Relaxed crystal structures

Li3Fe3TiO8 (R-3m), relaxed in r2SCAN+U:
{"group": "R-3m", "cell": {"a": 5.929, "c": 14.586}, "sites": [["Li", "9d", 0.5, 0, 0.5], ["Fe", "9e", 0.5, 0, 0], ["Ti", "3a", 0, 0, 0], ["O", "6c", 0, 0, 0.258], ["O", "18h", 0.1597, 0.8403, 0.0731]]}

LiFe3O5 (P21), relaxed in r2SCAN+U:
{"group": "P2_1", "cell": {"a": 8.566, "b": 5.225, "c": 5.55, "beta": 108.39}, "sites": [["Fe", "2a", -0.0016, 0, 0.1679], ["Fe", "2a", 0.2156, 0.004, 0.7798], ["Fe", "2a", 0.4028, 0.0048, 0.3623], ["Li", "2a", 0.5998, -0.0024, 0.9624], ["O", "2a", 0.8085, 0.8493, 0.1789], ["O", "2a", 0.0387, 0.853, 0.8757], ["O", "2a", 0.1948, 0.9446, 0.4333], ["O", "2a", 0.3963, 0.8837, 0.0393], ["O", "2a", 0.5578, 0.8508, 0.6269]]}

Li2Fe4O7 (P21), relaxed in r2SCAN+U:
{"group": "P2_1", "cell": {"a": 11.627, "b": 5.121, "c": 5.574, "beta": 103.41}, "sites": [["Fe", "2a", 0.0032, -0.0008, 0.1742], ["Fe", "2a", 0.1535, -0.0033, 0.7423], ["Li", "2a", 0.2879, -0.0009, 0.3121], ["Li", "2a", 0.433, -0.0067, 0.8798], ["Fe", "2a", 0.5689, 0, 0.4516], ["Fe", "2a", 0.7066, -0.0014, 0.0133], ["O", "2a", 0.0263, 0.8646, 0.8748], ["O", "2a", 0.1344, 0.9309, 0.4144], ["O", "2a", 0.2857, 0.8661, 0.9612], ["O", "2a", 0.4319, 0.8677, 0.5376], ["O", "2a", 0.5781, 0.8845, 0.1355], ["O", "2a", 0.6908, 0.8773, 0.7001], ["O", "2a", 0.8545, 0.8635, 0.2001]]}

Li2Fe4O7 (P21), relaxed in r2SCAN+U:
{"group": "P2_1", "cell": {"a": 11.749, "b": 5.097, "c": 5.594, "beta": 104.9}, "sites": [["Fe", "2a", 0.0724, -0.0098, 0.4449], ["Fe", "2a", 0.226, 0.0032, 0.0402], ["Li", "2a", 0.3601, -0.0041, 0.5901], ["Fe", "2a", 0.5034, 0, 0.1689], ["Li", "2a", 0.634, -0.0014, 0.7319], ["Fe", "2a", 0.7784, -0.0101, 0.3031], ["O", "2a", 0.105, 0.9089, 0.1623], ["O", "2a", 0.208, 0.8679, 0.7054], ["O", "2a", 0.3684, 0.8877, 0.258], ["O", "2a", 0.4928, 0.8684, 0.8479], ["O", "2a", 0.6433, 0.8899, 0.3995], ["O", "2a", 0.7574, 0.8611, -0.0084], ["O", "2a", 0.9283, 0.8581, 0.4839]]}

Li2Fe4O7 (P21), relaxed in HSE06:
{"group": "P2_1", "cell": {"a": 11.658, "b": 5.13, "c": 5.58, "beta": 103.58}, "sites": [["Fe", "2a", 0.0026, -0.0008, 0.173], ["Fe", "2a", 0.1529, -0.0029, 0.7439], ["Li", "2a", 0.2881, 0.0017, 0.3116], ["Li", "2a", 0.4328, -0.0061, 0.8784], ["Fe", "2a", 0.5685, 0.0013, 0.4534], ["Fe", "2a", 0.7065, -0.0008, 0.0159], ["O", "2a", 0.0283, 0.8617, 0.8788], ["O", "2a", 0.1323, 0.938, 0.4163], ["O", "2a", 0.285, 0.8645, 0.9573], ["O", "2a", 0.4322, 0.8668, 0.5353], ["O", "2a", 0.5795, 0.8875, 0.1396], ["O", "2a", 0.6883, 0.8796, 0.7038], ["O", "2a", 0.8548, 0.8614, 0.1956]]}

Li2Fe4O7 (P-1), relaxed in r2SCAN+U:
{"group": "P-1", "cell": {"a": 5.157, "b": 5.182, "c": 5.021, "alpha": 102.08, "beta": 100.51, "gamma": 95.08}, "sites": [["Li", "2i", 0.8688, 0.4412, 0.7392], ["Fe", "2i", 0.7378, 0.857, 0.4459], ["Fe", "2i", 0.5905, 0.2846, 0.1463], ["O", "2i", 0.9136, 0.2002, 0.3795], ["O", "2i", 0.7563, 0.6145, 0.0875], ["O", "2i", 0.6036, 0.0465, 0.7767], ["O", "1h", 0.5, 0.5, 0.5]]}

Li2Fe4O7 (P1), relaxed in r2SCAN+U:
{"group": "P1", "cell": {"a": 5.108, "b": 5.076, "c": 5.084, "alpha": 100.15, "beta": 98.74, "gamma": 99.5}, "sites": [["Li", "1a", 0.857, 0.429, 0.714], ["Li", "1a", 0.5706, 0.277, 0.1273], ["Fe", "1a", 0.7314, 0.8686, 0.4235], ["Fe", "1a", 0.4469, 0.7266, 0.8619], ["Fe", "1a", 0.2809, 0.1505, 0.5677], ["Fe", "1a", 0.1162, 0.5419, 0.2456], ["O", "1a", 0.9398, 0.2175, 0.3678], ["O", "1a", 0.078, 0.7857, 0.5976], ["O", "1a", 0.7753, 0.63, 0.075], ["O", "1a", 0.2245, 0.3853, 0.9098], ["O", "1a", 0.6139, 0.0595, 0.7546], ["O", "1a", 0.3802, 0.9137, 0.2154], ["O", "1a", 0.4839, 0.5048, 0.4944]]}
